Relaxed structures: Ir3Se2Te4

A uniaxial stress strained Ir3Se2Te4 along [100]. Positive strain is tensile. Indices refer to the conventional cell of the ordered crystal (C2/m). The atoms and the rest of the lattice relaxed, so that the only stress is the imposed one.

Ir3Se2Te4 (C2/m), relaxed in PBEsol:
{"group": "C2/m", "cell": {"a": 19.472, "b": 3.933, "c": 5.177, "beta": 92.6}, "sites": [["Ir", "2a", 0, 0, 0], ["Ir", "4i", 0.159, 0.5, 0.4854], ["Se", "4i", 0.1197, 0, 0.2125], ["Te", "4i", 0.0459, 0.5, 0.7228], ["Te", "4i", 0.2202, 0, 0.7456]]}

Ir3Se2Te4 (C2/m), -1.5% uniaxial strain along [100], relaxed in r2SCAN:
{"group": "C2/m", "cell": {"a": 19.281, "b": 3.952, "c": 5.321, "beta": 92.56}, "sites": [["Ir", "2a", 0, 0, 0], ["Ir", "4i", 0.1589, 0.5, 0.4876], ["Se", "4i", 0.1196, 0, 0.2167], ["Te", "4i", 0.045, 0.5, 0.7228], ["Te", "4i", 0.2199, 0, 0.7416]]}

Ir3Se2Te4 (C2/m), -1.5% uniaxial strain along [100], relaxed in PBEsol:
{"group": "C2/m", "cell": {"a": 19.18, "b": 3.946, "c": 5.218, "beta": 92.79}, "sites": [["Ir", "2a", 0, 0, 0], ["Ir", "4i", 0.159, 0.5, 0.4871], ["Se", "4i", 0.1202, 0, 0.2158], ["Te", "4i", 0.0455, 0.5, 0.7247], ["Te", "4i", 0.2201, 0, 0.7467]]}

Ir3Se2Te4 (C2/m), -0.75% uniaxial strain along [100], relaxed in r2SCAN:
{"group": "C2/m", "cell": {"a": 19.428, "b": 3.946, "c": 5.301, "beta": 92.48}, "sites": [["Ir", "2a", 0, 0, 0], ["Ir", "4i", 0.159, 0.5, 0.4869], ["Se", "4i", 0.1193, 0, 0.2151], ["Te", "4i", 0.0452, 0.5, 0.7219], ["Te", "4i", 0.22, 0, 0.7411]]}

Ir3Se2Te4 (C2/m), -0.75% uniaxial strain along [100], relaxed in PBEsol:
{"group": "C2/m", "cell": {"a": 19.326, "b": 3.94, "c": 5.197, "beta": 92.7}, "sites": [["Ir", "2a", 0, 0, 0], ["Ir", "4i", 0.159, 0.5, 0.4863], ["Se", "4i", 0.12, 0, 0.2141], ["Te", "4i", 0.0457, 0.5, 0.7237], ["Te", "4i", 0.2201, 0, 0.7462]]}

Ir3Se2Te4 (C2/m), +0.75% uniaxial strain along [100], relaxed in r2SCAN:
{"group": "C2/m", "cell": {"a": 19.721, "b": 3.934, "c": 5.265, "beta": 92.33}, "sites": [["Ir", "2a", 0, 0, 0], ["Ir", "4i", 0.159, 0.5, 0.4853], ["Se", "4i", 0.1188, 0, 0.2121], ["Te", "4i", 0.0455, 0.5, 0.7201], ["Te", "4i", 0.2201, 0, 0.7401]]}

Ir3Se2Te4 (C2/m), +0.75% uniaxial strain along [100], relaxed in PBEsol:
{"group": "C2/m", "cell": {"a": 19.618, "b": 3.927, "c": 5.158, "beta": 92.51}, "sites": [["Ir", "2a", 0, 0, 0], ["Ir", "4i", 0.1591, 0.5, 0.4846], ["Se", "4i", 0.1194, 0, 0.2109], ["Te", "4i", 0.046, 0.5, 0.7219], ["Te", "4i", 0.2202, 0, 0.745]]}

Ir3Se2Te4 (C2/m), +1.5% uniaxial strain along [100], relaxed in r2SCAN:
{"group": "C2/m", "cell": {"a": 19.868, "b": 3.929, "c": 5.247, "beta": 92.26}, "sites": [["Ir", "2a", 0, 0, 0], ["Ir", "4i", 0.159, 0.5, 0.4846], ["Se", "4i", 0.1186, 0, 0.2107], ["Te", "4i", 0.0456, 0.5, 0.7193], ["Te", "4i", 0.2201, 0, 0.7397]]}

Ir3Se2Te4 (C2/m), +1.5% uniaxial strain along [100], relaxed in PBEsol:
{"group": "C2/m", "cell": {"a": 19.764, "b": 3.922, "c": 5.14, "beta": 92.43}, "sites": [["Ir", "2a", 0, 0, 0], ["Ir", "4i", 0.1591, 0.5, 0.4838], ["Se", "4i", 0.1192, 0, 0.2095], ["Te", "4i", 0.0462, 0.5, 0.721], ["Te", "4i", 0.2202, 0, 0.7445]]}

Ir3Se2Te4 (C2/m), +1.5% uniaxial strain along [100], other dimensions held, relaxed in r2SCAN:
{"group": "C2/m", "cell": {"a": 19.868, "b": 3.941, "c": 5.282, "beta": 92.44}, "sites": [["Ir", "2a", 0, 0, 0], ["Ir", "4i", 0.159, 0.5, 0.4852], ["Se", "4i", 0.1186, 0, 0.2124], ["Te", "4i", 0.0455, 0.5, 0.7202], ["Te", "4i", 0.2202, 0, 0.7381]]}

Ir3Se2Te4 (C2/m), +1.5% uniaxial strain along [100], other dimensions held, relaxed in PBEsol:
{"group": "C2/m", "cell": {"a": 19.764, "b": 3.933, "c": 5.177, "beta": 92.64}, "sites": [["Ir", "2a", 0, 0, 0], ["Ir", "4i", 0.159, 0.5, 0.4845], ["Se", "4i", 0.1191, 0, 0.2112], ["Te", "4i", 0.0461, 0.5, 0.7219], ["Te", "4i", 0.2204, 0, 0.7429]]}
